Relaxed surfaces of Mn4Si3Ge (R3)

Miller indices refer to the conventional cell with roughly a = 6.5 Å, c = 7.9 Å. A slab's termination, or an adsorbate's site, needn't be the most stable one. Unless it was free, the lattice is the bulk crystal's, which may come from another functional.

A (10-11) slab (2 Ge, 8 Mn and 6 Si atoms, net moment 13.6 μB), relaxed in RPBE with the first 8 atoms held:
16
Lattice="4.5944 0 0 0.0318 4.5943 0 0 0 22.2015" pbc="T T F"
Ge 4.082 3.943 5.808
Mn 1.81 2.942 5.965
Si 1.588 0.734 6.833
Mn 3.964 1.657 6.953
Mn 2.932 3.984 8.192
Si 0.762 3.012 8.28
Si 3.017 1.587 9.132
Mn 0.654 0.649 9.217
Mn 1.686 2.896 10.51
Ge 3.928 3.87 10.587
Si 1.614 0.695 11.417
Mn 3.984 1.647 11.555
Mn 2.938 3.875 12.834
Si 0.73 2.949 12.971
Mn 0.48 0.602 13.719
Si 2.793 1.562 13.698

A (10-11) slab with C added as an adsorbate (1 C, 4 Ge, 16 Mn and 12 Si atoms, net moment 27.2 μB), relaxed in RPBE with the first 16 atoms held:
33
Lattice="-4.5626 4.5943 0 -4.6262 -4.5943 0 0 0 22.2015" pbc="T T F"
Ge -5.139 -0.651 5.808
Ge -5.107 3.943 5.808
Mn -7.411 -1.652 5.965
Mn -2.816 -1.652 5.965
Si -7.601 0.734 6.833
Si -3.007 0.734 6.833
Mn -5.257 -2.938 6.953
Mn -5.225 1.657 6.953
Mn -6.289 -0.611 8.192
Mn -1.694 -0.611 8.192
Si -3.865 -1.582 8.28
Si -3.833 3.012 8.28
Si -6.172 1.587 9.132
Si -1.577 1.587 9.132
Mn -3.972 -3.945 9.217
Mn -3.941 0.649 9.217
Mn -2.925 -1.695 10.53
Mn -2.894 2.889 10.48
Ge -5.284 -0.707 10.588
Ge -5.262 3.861 10.608
Si -7.558 0.65 11.359
Mn -5.18 -2.944 11.516
Si -3.03 0.754 11.462
Mn -5.338 1.693 11.775
Mn -6.251 -0.754 12.796
Si -3.809 -1.571 12.919
Mn -1.633 -0.481 12.855
Si -3.777 2.991 12.984
Si -1.656 1.666 13.707
Mn -4.128 0.634 13.821
Mn -8.264 0.714 13.752
C -6.156 0.715 13.858
Si -5.766 2.433 14.403

A (10-11) slab with O added as an adsorbate (4 Ge, 16 Mn, 1 O and 12 Si atoms, net moment 28.3 μB), relaxed in RPBE with the first 16 atoms held:
33
Lattice="-4.5626 4.5943 0 -4.6262 -4.5943 0 0 0 22.2015" pbc="T T F"
Ge -5.139 -0.651 5.808
Ge -5.107 3.943 5.808
Mn -7.411 -1.652 5.965
Mn -2.816 -1.652 5.965
Si -7.601 0.734 6.833
Si -3.007 0.734 6.833
Mn -5.257 -2.938 6.953
Mn -5.225 1.657 6.953
Mn -6.289 -0.611 8.192
Mn -1.694 -0.611 8.192
Si -3.865 -1.582 8.28
Si -3.833 3.012 8.28
Si -6.172 1.587 9.132
Si -1.577 1.587 9.132
Mn -3.972 -3.945 9.217
Mn -3.941 0.649 9.217
Mn -2.947 -1.702 10.503
Mn -2.912 2.891 10.527
Ge -5.298 -0.719 10.582
Ge -5.268 3.876 10.586
Si -2.989 0.679 11.415
Si -7.59 0.712 11.45
Mn -5.185 1.656 11.55
Mn -5.247 -2.947 11.579
Mn -6.297 -0.693 12.807
Mn -1.69 -0.696 12.81
Si -3.877 -1.622 12.924
Si -3.872 2.988 12.977
Si -6.344 1.581 13.712
Mn -4.092 0.601 13.758
Si -1.777 1.584 13.785
Mn -4.068 -3.983 13.867
O -5.313 -3.179 15.043

A (10-11) slab (4 Ge, 16 Mn and 12 Si atoms, net moment 27.3 μB), relaxed in RPBE with the first 16 atoms held:
32
Lattice="-4.5626 4.5943 0 -4.6262 -4.5943 0 0 0 22.2015" pbc="T T F"
Ge -5.139 -0.651 5.808
Ge -5.107 3.943 5.808
Mn -7.411 -1.652 5.965
Mn -2.816 -1.652 5.965
Si -7.601 0.734 6.833
Si -3.007 0.734 6.833
Mn -5.257 -2.938 6.953
Mn -5.225 1.657 6.953
Mn -6.289 -0.611 8.192
Mn -1.694 -0.611 8.192
Si -3.865 -1.582 8.28
Si -3.833 3.012 8.28
Si -6.172 1.587 9.132
Si -1.577 1.587 9.132
Mn -3.972 -3.945 9.217
Mn -3.941 0.649 9.217
Mn -2.941 -1.7 10.509
Mn -2.909 2.895 10.51
Ge -5.294 -0.723 10.586
Ge -5.262 3.872 10.586
Si -7.572 0.695 11.419
Si -2.978 0.695 11.419
Mn -5.235 -2.946 11.557
Mn -5.202 1.648 11.556
Mn -6.276 -0.717 12.836
Mn -1.681 -0.716 12.835
Si -3.889 -1.644 12.971
Si -3.861 2.949 12.975
Mn -4.139 -3.99 13.724
Mn -4.107 0.603 13.724
Si -6.387 1.564 13.701
Si -1.795 1.563 13.703
